Relaxed structures: In0.3125Ga0.6875As/In0.625Ga0.375As0.1875P0.8125 on In0.25Ga0.75As(001)

Each layer is strained to the substrate's lattice, and an alloy is one quasirandom cell.

Bulk In0.625Ga0.375As0.1875P0.8125, strained in its (001) plane (3 As, 6 Ga, 10 In and 13 P atoms), relaxed in r2SCAN+rVV10:
32
Lattice="8.1459 0 0 0 8.1459 0 0 0 11.5002" pbc="T T T"
In 0.006 0.04 0.633
In 4.075 0.085 0.671
In 0.032 4.033 0.669
In 4.046 3.995 0.708
P 6.121 4.067 2.114
P 6.122 0.004 2.17
P 2.029 3.961 2.23
As 2.029 0.117 2.296
In 6.116 2.077 3.646
In 6.109 6.067 3.641
Ga 2.031 2.127 3.699
In 2.038 6.036 3.692
P 0.095 2.154 5.062
P 3.979 2.152 5.063
P 4.089 5.995 5.179
P 8.13 5.996 5.178
In 0 0.042 6.471
In 4.071 0.035 6.482
Ga 0.02 4.03 6.517
Ga 4.049 4.035 6.526
P 6.113 3.956 7.792
P 2.027 4.058 7.893
P 6.114 0.115 7.952
As 2.028 8.142 8.062
In 6.147 6.067 9.244
Ga 2.034 2.108 9.314
Ga 6.112 2.079 9.26
Ga 1.991 6.02 9.297
P 4.086 2.068 10.573
P 8.133 2.065 10.577
P 0.095 6.084 10.693
As 3.977 6.088 10.696

A superlattice of the two layers (28 As, 22 Ga, 26 In and 20 P atoms), relaxed in r2SCAN:
96
Lattice="8.1459 0 0 0 8.1459 0 0 0 34.7058" pbc="T T T"
In 0.059 0.001 0.799
In 4.019 0.006 0.796
In 0.033 4.073 0.817
Ga 4.032 4.075 0.805
As 6.01 4.14 2.234
As 6.111 8.076 2.302
As 2.127 4.07 2.369
As 2.04 0.009 2.465
Ga 6.091 6.094 3.692
Ga 2.057 2.058 3.802
In 6.096 2.052 3.767
Ga 2.053 6.092 3.777
As 4.104 6.11 5.134
As 8.114 6.095 5.109
As 0.084 2.047 5.243
As 3.992 2.036 5.27
Ga 4.081 4.112 6.558
Ga 8.137 4.11 6.554
Ga 4.079 8.107 6.564
Ga 8.138 8.107 6.559
As 2.037 4.176 7.886
As 2.047 8.041 7.912
As 6.094 0.001 7.978
As 6.108 4.075 7.952
In 2.055 2.051 9.37
Ga 6.089 2.057 9.369
Ga 2.053 6.092 9.351
Ga 6.092 6.094 9.355
As 0.011 6.105 10.673
As 8.045 2.035 10.8
As 4.059 6.023 10.76
As 4.17 2.137 10.886
In 0.007 4.116 12.324
Ga 4.076 4.124 12.315
In 0.001 8.097 12.32
In 4.08 8.11 12.312
As 2.136 4.08 13.836
As 6.015 4.204 13.788
As 2.044 0.002 13.913
As 6.11 8.022 13.891
Ga 2.064 2.05 15.258
In 6.095 2.067 15.255
Ga 2.06 6.103 15.261
Ga 6.087 6.085 15.329
As 0.025 6.09 16.646
As 3.98 2.029 16.734
As 0.104 2.05 16.689
As 4.048 6.114 16.693
In 0.054 4.075 18.282
In 4.023 4.075 18.293
In 0.01 8.139 18.268
In 4.068 8.14 18.323
P 6.113 4.079 19.682
P 2.036 4.005 19.842
P 6.125 8.136 19.786
As 2.024 0.081 19.925
In 6.108 2.087 21.213
In 6.113 6.053 21.239
Ga 2.037 2.133 21.269
In 2.034 6.035 21.338
P 0.093 2.159 22.616
P 3.979 2.154 22.632
P 4.102 5.992 22.775
P 8.117 5.993 22.777
In 4.074 0.04 24.05
In 8.144 0.053 24.031
Ga 0.018 4.022 24.08
Ga 4.052 4.029 24.095
P 6.118 3.95 25.34
P 2.023 4.053 25.438
P 6.117 0.115 25.506
As 2.026 8.141 25.614
Ga 2.03 2.111 26.848
Ga 6.116 2.081 26.793
Ga 1.987 6.011 26.833
In 6.153 6.061 26.78
P 4.09 2.083 28.076
P 8.131 2.069 28.101
P 0.095 6.075 28.229
As 3.979 6.069 28.213
In 0.006 0.045 29.64
In 4.08 0.091 29.629
In 0.023 4.022 29.699
In 4.056 3.982 29.73
P 6.1 0.012 31.134
As 2.059 0.139 31.248
P 2.032 3.934 31.234
P 6.118 4.061 31.153
In 2.057 6.056 32.599
In 6.079 6.105 32.62
In 6.098 2.043 32.65
Ga 2.048 2.101 32.704
P 0.094 2.045 34.023
P 0.011 6.109 34.044
P 3.98 2.143 34.102
P 4.048 6.008 34.143
